Relaxed structures from a DFT study of Ag at the Σ3 (112)[1-10] symmetric tilt grain boundary in bcc Mo

They can include metastable forms and reference structures, such as a clean host or a free molecule. Learned potentials proposed many of the starting structures, and made any amorphous part.

A periodic cell (1 Ag and 119 Mo atoms), relaxed in r2SCAN with the first 18 atoms held:
120
Lattice="8.9117 0 0 4.4559 8.186 0 0 0 25.8702" pbc="T T T"
Mo 2.228 0.467 0
Mo 6.684 0.467 0
Mo 2.228 3.196 0
Mo 6.684 3.196 0
Mo 6.684 5.924 0
Mo 11.14 5.924 0
Mo 4.456 2.271 1.358
Mo 8.912 2.271 1.358
Mo 4.456 5 1.358
Mo 8.912 5 1.358
Mo 4.456 7.728 1.358
Mo 8.912 7.728 1.358
Mo 4.456 2.271 24.513
Mo 8.912 2.271 24.513
Mo 4.456 5 24.513
Mo 8.912 5 24.513
Mo 4.456 7.728 24.513
Mo 8.912 7.728 24.513
Mo 2.227 1.377 2.612
Mo 6.684 1.377 2.613
Mo 6.683 4.105 2.61
Mo 11.138 4.105 2.611
Mo 6.684 6.834 2.61
Mo 11.138 6.833 2.609
Mo 4.454 0.456 3.897
Mo 8.909 0.454 3.901
Mo 4.454 3.182 3.898
Mo 8.91 3.187 3.896
Mo 4.453 5.912 3.896
Mo 8.909 5.911 3.902
Mo 2.222 2.284 5.178
Mo 6.683 2.285 5.179
Mo 6.679 5.014 5.178
Mo 11.139 5.014 5.176
Mo 6.681 7.741 5.18
Mo 11.136 7.74 5.181
Mo 4.453 1.379 6.472
Mo 8.909 1.386 6.459
Mo 4.453 4.112 6.47
Mo 8.909 4.1 6.483
Mo 4.454 6.836 6.463
Mo 8.909 6.834 6.465
Mo 2.231 0.479 7.754
Mo 6.676 0.479 7.755
Mo 2.216 3.214 7.755
Mo 6.69 3.213 7.755
Mo 6.688 5.934 7.757
Mo 11.131 5.933 7.758
Mo 4.452 2.316 9.024
Mo 4.452 5.025 9.046
Mo 4.451 7.737 8.982
Mo 8.908 7.755 9.04
Mo 8.908 2.278 9.075
Mo 8.908 5.055 9.051
Mo 2.264 1.409 10.305
Mo 6.638 1.409 10.306
Mo 6.682 4.119 10.32
Mo 11.133 4.119 10.321
Mo 6.642 6.856 10.35
Mo 11.171 6.855 10.35
Mo 4.45 0.493 11.557
Ag 8.906 0.515 11.591
Mo 4.45 3.217 11.592
Mo 8.906 3.298 11.577
Mo 4.451 5.889 11.594
Mo 8.905 5.977 11.587
Mo 2.199 2.253 12.912
Mo 6.699 2.251 12.912
Mo 6.68 4.975 12.957
Mo 11.128 4.976 12.957
Mo 6.706 7.67 12.983
Mo 11.103 7.672 12.981
Mo 4.449 0.418 14.278
Mo 8.905 0.422 14.296
Mo 4.45 3.14 14.285
Mo 8.906 3.159 14.301
Mo 4.449 5.883 14.31
Mo 8.905 5.873 14.304
Mo 6.681 6.788 15.548
Mo 11.131 6.788 15.549
Mo 2.216 1.333 15.556
Mo 6.685 1.333 15.555
Mo 2.223 4.056 15.556
Mo 6.679 4.055 15.555
Mo 4.452 2.249 16.827
Mo 8.908 2.252 16.832
Mo 4.452 4.979 16.837
Mo 8.908 4.983 16.843
Mo 4.452 7.707 16.836
Mo 8.908 7.715 16.833
Mo 2.225 0.437 18.116
Mo 6.68 0.437 18.116
Mo 2.225 3.166 18.119
Mo 6.68 3.165 18.119
Mo 6.68 5.894 18.116
Mo 11.137 5.893 18.117
Mo 4.453 1.348 19.403
Mo 8.909 1.345 19.405
Mo 4.453 4.073 19.403
Mo 8.908 4.075 19.405
Mo 4.454 6.805 19.407
Mo 8.909 6.806 19.407
Mo 2.225 2.258 20.695
Mo 6.681 2.257 20.696
Mo 6.682 4.988 20.697
Mo 11.136 4.988 20.697
Mo 6.681 7.715 20.697
Mo 11.137 7.714 20.697
Mo 4.453 0.438 21.976
Mo 8.91 0.44 21.975
Mo 4.454 3.166 21.975
Mo 8.91 3.166 21.975
Mo 4.454 5.894 21.973
Mo 8.909 5.894 21.975
Mo 2.228 1.366 23.26
Mo 6.683 1.366 23.26
Mo 6.683 4.094 23.261
Mo 11.139 4.095 23.261
Mo 6.683 6.824 23.26
Mo 11.139 6.824 23.26

A periodic cell (1 Ag and 119 Mo atoms), relaxed in r2SCAN with the first 18 atoms held:
120
Lattice="8.9117 0 0 4.4559 8.186 0 0 0 25.8702" pbc="T T T"
Mo 2.228 0.467 0
Mo 6.684 0.467 0
Mo 2.228 3.196 0
Mo 6.684 3.196 0
Mo 6.684 5.924 0
Mo 11.14 5.924 0
Mo 4.456 2.271 1.358
Mo 8.912 2.271 1.358
Mo 4.456 5 1.358
Mo 8.912 5 1.358
Mo 4.456 7.728 1.358
Mo 8.912 7.728 1.358
Mo 4.456 2.271 24.513
Mo 8.912 2.271 24.513
Mo 4.456 5 24.513
Mo 8.912 5 24.513
Mo 4.456 7.728 24.513
Mo 8.912 7.728 24.513
Mo 2.227 1.372 2.611
Mo 6.683 1.371 2.611
Mo 6.683 4.1 2.61
Mo 11.139 4.101 2.611
Mo 6.683 6.83 2.612
Mo 11.138 6.829 2.611
Mo 4.454 0.448 3.894
Mo 8.907 0.447 3.894
Mo 4.453 3.176 3.898
Mo 8.91 3.176 3.897
Mo 4.453 5.905 3.897
Mo 8.909 5.905 3.896
Mo 2.223 2.268 5.177
Mo 6.68 2.271 5.177
Mo 6.68 4.997 5.177
Mo 11.136 5.002 5.177
Mo 6.68 7.727 5.176
Mo 11.135 7.729 5.181
Mo 4.453 1.367 6.469
Mo 8.908 1.367 6.469
Mo 4.451 4.096 6.465
Mo 8.909 4.097 6.465
Mo 4.455 6.824 6.465
Mo 8.905 6.824 6.465
Mo 2.225 0.453 7.745
Mo 6.68 0.456 7.753
Mo 2.224 3.194 7.754
Mo 6.68 3.185 7.761
Mo 6.68 5.914 7.76
Mo 11.136 5.912 7.77
Mo 4.453 2.281 9.031
Mo 8.905 2.281 9.03
Mo 4.443 5.014 9.033
Mo 8.914 5.014 9.033
Mo 4.449 7.741 9.04
Mo 8.908 7.741 9.04
Mo 2.22 1.356 10.272
Mo 6.677 1.354 10.326
Mo 2.221 4.072 10.336
Mo 6.678 4.086 10.316
Mo 6.677 6.807 10.328
Mo 11.133 6.83 10.333
Mo 4.426 0.471 11.594
Mo 8.925 0.471 11.592
Mo 4.469 3.209 11.575
Mo 8.881 3.21 11.577
Mo 4.441 5.917 11.569
Mo 8.91 5.917 11.568
Ag 2.22 2.153 12.937
Mo 6.674 2.251 12.939
Mo 6.674 4.969 12.938
Mo 11.129 5.031 12.937
Mo 6.672 7.568 12.94
Mo 11.132 7.735 12.938
Mo 4.425 0.461 14.278
Mo 8.925 0.46 14.28
Mo 4.471 3.199 14.297
Mo 8.88 3.197 14.296
Mo 4.44 5.906 14.302
Mo 8.909 5.908 14.302
Mo 6.676 1.347 15.548
Mo 2.219 4.064 15.535
Mo 6.676 6.799 15.545
Mo 11.132 6.823 15.539
Mo 2.22 1.348 15.602
Mo 6.677 4.08 15.558
Mo 4.453 2.275 16.841
Mo 8.903 2.274 16.842
Mo 4.442 5.007 16.839
Mo 8.914 5.006 16.839
Mo 4.449 7.733 16.833
Mo 8.908 7.734 16.833
Mo 2.224 0.448 18.127
Mo 6.679 0.449 18.12
Mo 2.224 3.187 18.118
Mo 6.679 3.179 18.111
Mo 6.679 5.908 18.113
Mo 11.135 5.906 18.101
Mo 4.453 1.363 19.403
Mo 8.908 1.362 19.403
Mo 4.451 4.091 19.406
Mo 8.909 4.091 19.407
Mo 4.455 6.819 19.407
Mo 8.905 6.819 19.406
Mo 2.224 2.266 20.695
Mo 6.68 2.269 20.695
Mo 6.68 4.995 20.695
Mo 11.136 5 20.695
Mo 6.681 7.724 20.695
Mo 11.136 7.727 20.691
Mo 4.455 0.445 21.977
Mo 8.908 0.444 21.977
Mo 4.453 3.174 21.973
Mo 8.91 3.174 21.973
Mo 4.453 5.902 21.974
Mo 8.909 5.902 21.975
Mo 2.227 1.37 23.26
Mo 6.683 1.369 23.26
Mo 6.683 4.098 23.262
Mo 11.139 4.099 23.26
Mo 6.683 6.828 23.259
Mo 11.138 6.827 23.26

A periodic cell (1 Ag and 119 Mo atoms), relaxed in r2SCAN with the first 18 atoms held:
120
Lattice="8.9117 0 0 4.4559 8.186 0 0 0 25.8702" pbc="T T T"
Mo 2.228 0.467 0
Mo 6.684 0.467 0
Mo 2.228 3.196 0
Mo 6.684 3.196 0
Mo 6.684 5.924 0
Mo 11.14 5.924 0
Mo 4.456 2.271 1.358
Mo 8.912 2.271 1.358
Mo 4.456 5 1.358
Mo 8.912 5 1.358
Mo 4.456 7.728 1.358
Mo 8.912 7.728 1.358
Mo 4.456 2.271 24.513
Mo 8.912 2.271 24.513
Mo 4.456 5 24.513
Mo 8.912 5 24.513
Mo 4.456 7.728 24.513
Mo 8.912 7.728 24.513
Mo 2.227 1.369 2.614
Mo 6.683 1.371 2.612
Mo 6.683 4.098 2.611
Mo 11.139 4.101 2.612
Mo 6.683 6.827 2.611
Mo 11.139 6.827 2.616
Mo 4.453 0.446 3.9
Mo 8.909 0.446 3.9
Mo 4.452 3.176 3.896
Mo 8.911 3.176 3.896
Mo 4.457 5.905 3.896
Mo 8.907 5.904 3.896
Mo 2.223 2.269 5.17
Mo 6.68 2.266 5.182
Mo 6.68 4.996 5.182
Mo 11.136 4.988 5.188
Mo 6.681 7.721 5.174
Mo 11.135 7.722 5.175
Mo 4.457 1.36 6.463
Mo 8.903 1.36 6.463
Mo 4.443 4.094 6.463
Mo 8.915 4.094 6.463
Mo 4.447 6.814 6.467
Mo 8.913 6.814 6.467
Mo 2.222 0.434 7.703
Mo 6.679 3.187 7.749
Mo 6.68 0.438 7.756
Mo 2.224 3.161 7.781
Mo 6.679 5.899 7.762
Mo 11.135 5.932 7.766
Mo 4.502 2.289 9.009
Mo 8.854 2.289 9.009
Mo 4.446 5.003 9.032
Mo 8.91 5.003 9.032
Mo 4.479 7.746 9.062
Mo 8.876 7.747 9.061
Mo 6.676 1.338 10.324
Ag 2.221 1.365 10.344
Mo 6.677 4.06 10.338
Mo 11.131 4.138 10.309
Mo 6.676 6.742 10.329
Mo 11.132 6.811 10.328
Mo 4.488 0.409 11.624
Mo 8.861 0.409 11.621
Mo 4.419 3.145 11.555
Mo 8.931 3.143 11.556
Mo 4.446 5.893 11.587
Mo 8.903 5.894 11.586
Mo 6.674 2.259 12.938
Mo 6.673 4.968 12.937
Mo 11.129 4.996 12.94
Mo 6.672 7.709 12.928
Mo 2.218 2.292 12.986
Mo 11.13 7.702 12.952
Mo 4.448 0.463 14.305
Mo 8.901 0.465 14.304
Mo 4.441 3.192 14.288
Mo 8.907 3.195 14.288
Mo 4.447 5.918 14.3
Mo 8.901 5.919 14.299
Mo 2.22 1.36 15.548
Mo 6.676 1.365 15.544
Mo 6.676 4.085 15.55
Mo 6.676 6.822 15.545
Mo 11.132 4.095 15.561
Mo 11.132 6.818 15.559
Mo 4.448 2.287 16.836
Mo 8.907 2.289 16.836
Mo 4.453 5.016 16.834
Mo 8.902 5.015 16.833
Mo 4.45 7.745 16.836
Mo 8.905 7.745 16.836
Mo 2.223 0.461 18.114
Mo 6.679 0.462 18.116
Mo 2.223 3.189 18.114
Mo 6.679 3.189 18.115
Mo 6.679 5.919 18.115
Mo 11.134 5.919 18.121
Mo 4.451 1.368 19.407
Mo 8.908 1.368 19.407
Mo 4.452 4.097 19.406
Mo 8.906 4.097 19.407
Mo 4.452 6.824 19.406
Mo 8.907 6.824 19.405
Mo 2.224 2.274 20.695
Mo 6.68 2.274 20.695
Mo 6.68 5.003 20.695
Mo 11.136 5.003 20.695
Mo 6.68 7.731 20.695
Mo 11.136 7.732 20.696
Mo 4.453 0.448 21.974
Mo 8.91 0.449 21.974
Mo 4.454 3.178 21.974
Mo 8.909 3.178 21.975
Mo 4.453 5.906 21.974
Mo 8.909 5.907 21.975
Mo 2.227 1.373 23.261
Mo 6.683 1.372 23.261
Mo 6.683 4.1 23.26
Mo 11.139 4.101 23.261
Mo 6.683 6.828 23.261
Mo 11.139 6.829 23.261

A periodic cell (120 Mo atoms), relaxed in r2SCAN with the first 18 atoms held:
120
Lattice="8.9117 0 0 4.4559 8.186 0 0 0 25.8702" pbc="T T T"
Mo 2.228 0.467 0
Mo 6.684 0.467 0
Mo 2.228 3.196 0
Mo 6.684 3.196 0
Mo 6.684 5.924 0
Mo 11.14 5.924 0
Mo 4.456 2.271 1.358
Mo 8.912 2.271 1.358
Mo 4.456 5 1.358
Mo 8.912 5 1.358
Mo 4.456 7.728 1.358
Mo 8.912 7.728 1.358
Mo 4.456 2.271 24.513
Mo 8.912 2.271 24.513
Mo 4.456 5 24.513
Mo 8.912 5 24.513
Mo 4.456 7.728 24.513
Mo 8.912 7.728 24.513
Mo 2.227 1.372 2.612
Mo 6.683 1.372 2.612
Mo 6.682 4.1 2.612
Mo 11.138 4.1 2.612
Mo 6.683 6.829 2.612
Mo 11.138 6.829 2.612
Mo 4.453 0.447 3.897
Mo 8.909 0.446 3.897
Mo 4.453 3.175 3.897
Mo 8.909 3.175 3.897
Mo 4.453 5.904 3.897
Mo 8.909 5.904 3.897
Mo 2.223 2.269 5.178
Mo 6.679 2.269 5.178
Mo 6.679 4.998 5.178
Mo 11.135 4.998 5.178
Mo 6.679 7.726 5.178
Mo 11.135 7.726 5.178
Mo 4.451 1.363 6.468
Mo 8.907 1.363 6.468
Mo 4.451 4.092 6.468
Mo 8.907 4.091 6.468
Mo 4.451 6.82 6.469
Mo 8.907 6.82 6.468
Mo 2.224 0.457 7.759
Mo 6.679 0.457 7.759
Mo 2.224 3.185 7.759
Mo 6.679 3.185 7.759
Mo 6.679 5.914 7.759
Mo 11.135 5.914 7.759
Mo 4.45 2.279 9.04
Mo 8.906 2.28 9.039
Mo 4.45 5.008 9.039
Mo 8.906 5.008 9.039
Mo 4.45 7.737 9.039
Mo 8.906 7.737 9.039
Mo 2.22 1.355 10.325
Mo 6.676 1.355 10.325
Mo 6.676 4.083 10.325
Mo 11.132 4.083 10.325
Mo 6.676 6.812 10.325
Mo 11.132 6.812 10.325
Mo 4.447 0.455 11.579
Mo 8.902 0.457 11.578
Mo 4.447 3.185 11.579
Mo 8.902 3.183 11.578
Mo 4.447 5.912 11.579
Mo 8.902 5.912 11.579
Mo 2.217 2.259 12.938
Mo 6.672 2.259 12.938
Mo 6.673 4.988 12.937
Mo 11.128 4.988 12.937
Mo 6.673 7.716 12.938
Mo 11.128 7.716 12.938
Mo 4.445 0.455 14.293
Mo 8.901 0.454 14.293
Mo 4.445 3.183 14.293
Mo 8.901 3.184 14.293
Mo 4.445 5.912 14.293
Mo 8.901 5.912 14.293
Mo 2.219 1.356 15.548
Mo 6.675 1.356 15.548
Mo 6.675 4.084 15.547
Mo 11.13 4.084 15.547
Mo 6.675 6.813 15.547
Mo 11.13 6.813 15.547
Mo 4.449 2.28 16.833
Mo 8.905 2.28 16.832
Mo 4.449 5.009 16.833
Mo 8.905 5.009 16.833
Mo 4.449 7.737 16.833
Mo 8.905 7.737 16.833
Mo 2.222 0.456 18.113
Mo 6.678 0.456 18.113
Mo 2.222 3.185 18.113
Mo 6.678 3.185 18.113
Mo 6.678 5.913 18.113
Mo 11.134 5.913 18.113
Mo 4.451 1.363 19.403
Mo 8.906 1.363 19.403
Mo 4.45 4.092 19.403
Mo 8.906 4.091 19.403
Mo 4.45 6.82 19.403
Mo 8.906 6.82 19.403
Mo 2.223 2.27 20.694
Mo 6.679 2.27 20.694
Mo 6.679 4.999 20.694
Mo 11.135 4.999 20.694
Mo 6.679 7.728 20.694
Mo 11.135 7.728 20.694
Mo 4.452 0.446 21.973
Mo 8.908 0.446 21.973
Mo 4.452 3.175 21.973
Mo 8.908 3.175 21.973
Mo 4.452 5.904 21.973
Mo 8.908 5.904 21.973
Mo 2.227 1.371 23.259
Mo 6.682 1.371 23.259
Mo 6.682 4.099 23.259
Mo 11.138 4.099 23.259
Mo 6.683 6.828 23.259
Mo 11.138 6.828 23.259

A slab (1 Ag and 120 Mo atoms), relaxed in r2SCAN with the first 18 atoms held:
121
Lattice="8.9117 0 0 4.4559 8.186 0 0 0 37.14" pbc="T T F"
Mo 4.454 2.361 16.59
Mo 8.91 2.361 16.59
Mo 4.454 5.09 16.59
Mo 8.91 5.09 16.59
Mo 4.454 7.818 16.59
Mo 8.91 7.818 16.59
Mo 2.226 0.507 17.919
Mo 6.682 0.507 17.919
Mo 2.226 3.236 17.919
Mo 6.682 3.236 17.919
Mo 6.682 5.965 17.919
Mo 11.138 5.965 17.919
Mo 4.454 2.205 19.281
Mo 8.91 2.205 19.281
Mo 4.454 4.934 19.281
Mo 8.91 4.934 19.281
Mo 4.454 7.663 19.281
Mo 8.91 7.663 19.281
Ag 2.227 2.167 5.004
Mo 4.432 0.498 6.488
Mo 8.929 0.497 6.489
Mo 4.471 3.218 6.507
Mo 8.888 3.217 6.506
Mo 4.464 5.948 6.509
Mo 8.897 5.949 6.509
Mo 2.224 1.394 7.625
Mo 6.679 1.402 7.572
Mo 6.681 4.143 7.592
Mo 11.136 4.146 7.558
Mo 6.68 6.858 7.6
Mo 11.136 6.881 7.583
Mo 4.455 2.392 8.881
Mo 8.908 2.392 8.881
Mo 4.45 5.123 8.88
Mo 8.914 5.123 8.88
Mo 4.446 7.847 8.885
Mo 8.917 7.847 8.885
Mo 2.226 0.537 10.177
Mo 6.682 0.543 10.155
Mo 2.226 3.278 10.159
Mo 6.682 3.273 10.159
Mo 6.682 6.002 10.163
Mo 11.138 5.997 10.152
Mo 4.453 1.451 11.486
Mo 8.911 1.451 11.486
Mo 4.454 4.18 11.486
Mo 8.911 4.179 11.486
Mo 4.452 6.907 11.484
Mo 8.912 6.907 11.484
Mo 11.138 7.801 12.749
Mo 2.226 2.343 12.754
Mo 6.682 2.341 12.753
Mo 6.682 5.068 12.753
Mo 11.137 5.071 12.751
Mo 6.681 7.799 12.753
Mo 4.455 0.535 14.035
Mo 8.91 0.536 14.034
Mo 4.454 3.265 14.035
Mo 8.91 3.265 14.035
Mo 4.453 5.993 14.037
Mo 8.911 5.993 14.037
Mo 2.226 1.451 15.312
Mo 6.682 1.451 15.311
Mo 6.682 4.179 15.312
Mo 11.138 4.179 15.313
Mo 6.682 6.908 15.312
Mo 11.138 6.908 15.312
Mo 2.227 1.326 20.534
Mo 6.683 1.326 20.534
Mo 2.227 4.055 20.534
Mo 6.682 4.055 20.534
Mo 6.683 6.784 20.534
Mo 11.138 6.783 20.534
Mo 4.455 0.399 21.832
Mo 8.911 0.399 21.832
Mo 4.455 3.128 21.832
Mo 8.911 3.128 21.832
Mo 4.455 5.856 21.832
Mo 8.911 5.856 21.832
Mo 2.228 2.228 23.104
Mo 6.684 2.228 23.103
Mo 6.684 4.957 23.103
Mo 11.139 4.957 23.104
Mo 6.684 7.685 23.104
Mo 11.139 7.685 23.104
Mo 4.456 1.305 24.397
Mo 8.912 1.305 24.397
Mo 4.456 4.034 24.397
Mo 8.912 4.034 24.397
Mo 4.456 6.762 24.397
Mo 8.912 6.762 24.397
Mo 2.228 0.41 25.661
Mo 6.684 0.41 25.661
Mo 2.228 3.139 25.661
Mo 6.684 3.139 25.661
Mo 6.684 5.867 25.661
Mo 11.14 5.867 25.661
Mo 4.456 2.237 26.988
Mo 8.912 2.237 26.988
Mo 4.456 4.966 26.988
Mo 8.912 4.966 26.988
Mo 4.456 7.694 26.988
Mo 8.912 7.694 26.988
Mo 2.228 1.354 28.266
Mo 6.684 1.354 28.266
Mo 2.228 4.083 28.266
Mo 6.684 4.083 28.266
Mo 6.684 6.811 28.266
Mo 11.14 6.811 28.266
Mo 4.456 0.37 29.558
Mo 8.912 0.37 29.558
Mo 4.456 3.099 29.558
Mo 8.912 3.099 29.558
Mo 4.456 5.827 29.558
Mo 8.912 5.827 29.558
Mo 2.228 2.175 30.635
Mo 6.684 2.175 30.635
Mo 6.684 4.904 30.635
Mo 11.14 4.904 30.635
Mo 6.684 7.633 30.635
Mo 11.14 7.633 30.635

A slab (1 Ag and 119 Mo atoms), relaxed in r2SCAN with the first 18 atoms held:
120
Lattice="8.9117 0 0 4.4559 8.186 0 0 0 37.14" pbc="T T F"
Mo 4.454 2.361 16.59
Mo 8.91 2.361 16.59
Mo 4.454 5.09 16.59
Mo 8.91 5.09 16.59
Mo 4.454 7.818 16.59
Mo 8.91 7.818 16.59
Mo 2.226 0.507 17.919
Mo 6.682 0.507 17.919
Mo 2.226 3.236 17.919
Mo 6.682 3.236 17.919
Mo 6.682 5.965 17.919
Mo 11.138 5.965 17.919
Mo 4.454 2.205 19.281
Mo 8.91 2.205 19.281
Mo 4.454 4.934 19.281
Mo 8.91 4.934 19.281
Mo 4.454 7.663 19.281
Mo 8.91 7.663 19.281
Ag 8.908 0.387 6.176
Mo 4.455 0.487 6.521
Mo 4.452 3.19 6.517
Mo 8.909 3.279 6.534
Mo 4.455 5.771 6.507
Mo 8.909 6.003 6.536
Mo 2.268 1.443 7.617
Mo 6.639 1.442 7.617
Mo 6.716 4.146 7.604
Mo 11.103 4.147 7.604
Mo 6.63 6.875 7.579
Mo 11.189 6.874 7.58
Mo 4.454 2.387 8.899
Mo 8.911 2.371 8.856
Mo 4.456 5.085 8.871
Mo 8.911 5.16 8.886
Mo 8.911 7.843 8.883
Mo 4.453 7.853 8.893
Mo 2.222 0.55 10.155
Mo 6.689 0.551 10.154
Mo 2.214 3.279 10.171
Mo 6.696 3.279 10.172
Mo 6.684 6.006 10.159
Mo 11.138 6.005 10.159
Mo 4.455 1.443 11.483
Mo 8.912 1.452 11.489
Mo 4.455 4.178 11.484
Mo 8.911 4.174 11.475
Mo 4.455 6.91 11.46
Mo 8.911 6.91 11.493
Mo 6.68 7.801 12.747
Mo 11.141 7.801 12.746
Mo 2.222 2.344 12.756
Mo 6.687 2.344 12.755
Mo 6.677 5.079 12.755
Mo 11.145 5.079 12.756
Mo 4.455 0.538 14.036
Mo 8.91 0.528 14.03
Mo 4.455 3.264 14.035
Mo 8.911 3.268 14.034
Mo 4.455 5.992 14.04
Mo 8.911 5.994 14.031
Mo 2.226 1.452 15.311
Mo 6.684 1.452 15.311
Mo 6.683 4.181 15.313
Mo 11.138 4.18 15.312
Mo 6.684 6.91 15.315
Mo 11.137 6.909 15.315
Mo 2.226 1.324 20.534
Mo 6.683 1.324 20.533
Mo 2.227 4.053 20.534
Mo 6.682 4.052 20.533
Mo 6.683 6.781 20.534
Mo 11.138 6.781 20.534
Mo 4.455 0.396 21.832
Mo 8.911 0.395 21.832
Mo 4.455 3.124 21.832
Mo 8.911 3.124 21.832
Mo 4.455 5.852 21.831
Mo 8.911 5.853 21.832
Mo 2.227 2.224 23.103
Mo 6.683 2.224 23.103
Mo 6.683 4.952 23.103
Mo 11.139 4.952 23.103
Mo 6.683 7.681 23.103
Mo 11.139 7.681 23.103
Mo 4.456 1.3 24.397
Mo 8.912 1.3 24.397
Mo 4.456 4.028 24.397
Mo 8.912 4.028 24.397
Mo 4.456 6.757 24.397
Mo 8.912 6.757 24.397
Mo 2.228 0.404 25.66
Mo 6.684 0.404 25.66
Mo 2.228 3.132 25.66
Mo 6.684 3.132 25.66
Mo 6.684 5.861 25.66
Mo 11.139 5.861 25.66
Mo 4.455 2.23 26.988
Mo 8.911 2.23 26.988
Mo 4.455 4.959 26.988
Mo 8.911 4.958 26.988
Mo 4.455 7.687 26.988
Mo 8.911 7.687 26.988
Mo 2.228 1.346 28.265
Mo 6.684 1.346 28.265
Mo 2.228 4.075 28.266
Mo 6.684 4.075 28.265
Mo 6.684 6.803 28.266
Mo 11.14 6.803 28.265
Mo 4.455 0.361 29.557
Mo 8.911 0.362 29.557
Mo 4.455 3.09 29.557
Mo 8.911 3.09 29.557
Mo 4.455 5.819 29.557
Mo 8.911 5.819 29.557
Mo 2.228 2.166 30.635
Mo 6.684 2.166 30.635
Mo 6.684 4.895 30.635
Mo 11.14 4.895 30.635
Mo 6.684 7.623 30.635
Mo 11.14 7.623 30.635

A slab (120 Mo atoms), relaxed in r2SCAN with the first 18 atoms held:
120
Lattice="8.9117 0 0 4.4559 8.186 0 0 0 37.14" pbc="T T F"
Mo 4.454 2.361 16.59
Mo 8.91 2.361 16.59
Mo 4.454 5.09 16.59
Mo 8.91 5.09 16.59
Mo 4.454 7.818 16.59
Mo 8.91 7.818 16.59
Mo 2.226 0.507 17.919
Mo 6.682 0.507 17.919
Mo 2.226 3.236 17.919
Mo 6.682 3.236 17.919
Mo 6.682 5.965 17.919
Mo 11.138 5.965 17.919
Mo 4.454 2.205 19.281
Mo 8.91 2.205 19.281
Mo 4.454 4.934 19.281
Mo 8.91 4.934 19.281
Mo 4.454 7.663 19.281
Mo 8.91 7.663 19.281
Mo 4.452 0.482 6.512
Mo 8.908 0.483 6.512
Mo 4.452 3.212 6.512
Mo 8.908 3.212 6.512
Mo 4.453 5.94 6.512
Mo 8.908 5.94 6.512
Mo 2.224 1.407 7.587
Mo 6.68 1.407 7.586
Mo 6.68 4.136 7.587
Mo 11.136 4.136 7.586
Mo 6.68 6.864 7.587
Mo 11.136 6.865 7.586
Mo 4.454 2.393 8.879
Mo 8.91 2.393 8.879
Mo 4.454 5.121 8.88
Mo 8.91 5.121 8.879
Mo 4.454 7.85 8.88
Mo 8.91 7.85 8.879
Mo 2.226 0.547 10.159
Mo 6.682 0.547 10.158
Mo 2.226 3.276 10.159
Mo 6.682 3.275 10.159
Mo 6.682 6.004 10.159
Mo 11.138 6.004 10.159
Mo 4.454 1.45 11.487
Mo 8.91 1.45 11.487
Mo 4.454 4.179 11.486
Mo 8.91 4.179 11.486
Mo 4.454 6.908 11.486
Mo 8.91 6.908 11.486
Mo 2.226 2.341 12.753
Mo 6.682 2.341 12.752
Mo 6.682 5.07 12.753
Mo 11.138 5.07 12.753
Mo 6.682 7.799 12.752
Mo 11.138 7.799 12.752
Mo 4.454 0.536 14.035
Mo 8.91 0.536 14.035
Mo 4.454 3.265 14.035
Mo 8.91 3.265 14.035
Mo 4.454 5.993 14.035
Mo 8.91 5.993 14.035
Mo 2.226 1.451 15.311
Mo 6.682 1.451 15.311
Mo 6.682 4.18 15.311
Mo 11.138 4.18 15.311
Mo 6.682 6.909 15.311
Mo 11.138 6.909 15.311
Mo 2.227 1.326 20.534
Mo 6.682 1.326 20.534
Mo 2.227 4.055 20.533
Mo 6.682 4.055 20.534
Mo 6.682 6.783 20.534
Mo 11.138 6.783 20.534
Mo 4.455 0.399 21.832
Mo 8.911 0.399 21.832
Mo 4.455 3.127 21.832
Mo 8.911 3.127 21.832
Mo 4.455 5.856 21.832
Mo 8.911 5.856 21.832
Mo 2.228 2.228 23.103
Mo 6.684 2.228 23.103
Mo 6.684 4.957 23.103
Mo 11.139 4.957 23.103
Mo 6.684 7.685 23.103
Mo 11.139 7.685 23.103
Mo 4.456 1.305 24.397
Mo 8.912 1.305 24.397
Mo 4.456 4.033 24.397
Mo 8.912 4.033 24.397
Mo 4.456 6.762 24.397
Mo 8.912 6.762 24.397
Mo 2.228 0.41 25.66
Mo 6.684 0.41 25.66
Mo 2.228 3.138 25.66
Mo 6.684 3.138 25.66
Mo 6.684 5.867 25.66
Mo 11.14 5.867 25.66
Mo 4.456 2.237 26.987
Mo 8.912 2.237 26.987
Mo 4.456 4.965 26.987
Mo 8.912 4.965 26.987
Mo 4.456 7.694 26.987
Mo 8.912 7.694 26.987
Mo 2.228 1.353 28.265
Mo 6.684 1.354 28.265
Mo 2.228 4.082 28.265
Mo 6.684 4.082 28.265
Mo 6.684 6.811 28.265
Mo 11.14 6.811 28.265
Mo 4.455 0.369 29.556
Mo 8.911 0.369 29.556
Mo 4.455 3.098 29.556
Mo 8.911 3.098 29.556
Mo 4.455 5.827 29.556
Mo 8.911 5.827 29.556
Mo 2.228 2.174 30.634
Mo 6.684 2.174 30.634
Mo 6.684 4.903 30.634
Mo 11.14 4.902 30.634
Mo 6.684 7.631 30.634
Mo 11.14 7.631 30.634
